Relaxed structures from a DFT study of a free-standing 1.24 nm diameter [110] nanowire of TaP (I41md); 36 atoms per repeat

They can include metastable forms, forms that only their symmetry keeps from distorting, and reference structures, such as a clean host or a free molecule. Many lattices were held, and may come from another functional.

A wire (18 P and 18 Ta atoms), relaxed in PBEsol:
36
Lattice="4.702 0 0 0 23.6 0 0 -11.8 20.4382" pbc="T F F"
P 3.487 4.089 5.535
P 1.175 6.462 5.485
P 3.6 9.213 6.078
P 1.052 1.329 6.307
Ta 1.137 4.096 6.489
Ta 3.533 6.525 6.453
Ta 1.22 8.665 6.484
Ta 3.431 1.915 6.713
P 2.332 5.348 8.298
P 4.691 7.654 8.343
P 2.284 10.106 8.31
P 4.67 3.162 8.411
P 2.536 0.4 8.712
Ta 0.178 0.895 9.01
Ta 2.331 7.692 9.221
Ta 2.356 3.013 9.298
Ta 4.691 5.393 9.288
Ta 4.667 9.935 9.29
P 3.523 1.587 11.121
P 1.169 4.213 11.109
P 3.485 6.488 11.123
P 1.147 8.794 11.117
P 3.713 11.266 11.178
Ta 1.09 1.973 11.923
Ta 3.508 4.12 12.002
Ta 1.149 6.494 12.041
Ta 3.536 8.832 12.059
Ta 1.425 10.891 12.202
P 2.422 2.69 13.889
P 4.657 5.411 13.928
P 2.34 7.529 13.997
P 4.511 10.308 14.075
Ta 0.065 3.117 14.543
Ta 4.672 7.867 14.592
Ta 2.178 9.874 14.601
Ta 2.325 5.051 14.661

A wire (18 P and 18 Ta atoms), relaxed in r2SCAN:
36
Lattice="4.702 0 0 0 23.6 0 0 -11.8 20.4382" pbc="T F F"
P 3.342 4.191 5.382
P 0.916 6.518 5.552
P 0.949 1.463 5.705
P 3.311 9.181 6.248
Ta 3.341 1.922 6.291
Ta 0.999 4.065 6.363
Ta 3.271 6.51 6.54
Ta 0.921 8.642 6.731
P 2.42 0.367 8.093
P 4.537 2.918 8.211
P 2.109 5.17 8.321
P 4.387 7.476 8.528
P 1.9 9.956 8.699
Ta 0.076 0.677 9.041
Ta 2.211 2.74 9.109
Ta 4.437 5.133 9.333
Ta 2.028 7.456 9.447
Ta 4.281 9.692 9.64
P 3.193 1.139 11.038
P 0.961 3.813 11.03
P 3.223 6.107 11.279
P 0.834 8.471 11.371
Ta 0.833 1.496 11.619
P 3.201 11.097 11.56
Ta 3.297 3.615 11.84
Ta 0.878 6.073 12.112
Ta 3.182 8.528 12.227
Ta 0.86 10.743 12.22
Ta 0.905 3.689 13.657
Ta 3.225 5.942 13.891
Ta 0.856 8.377 14.002
Ta 3.221 10.603 14.066
P 3.238 3.33 14.378
P 0.863 11.044 14.682
P 0.868 5.939 14.76
P 3.213 8.315 14.92
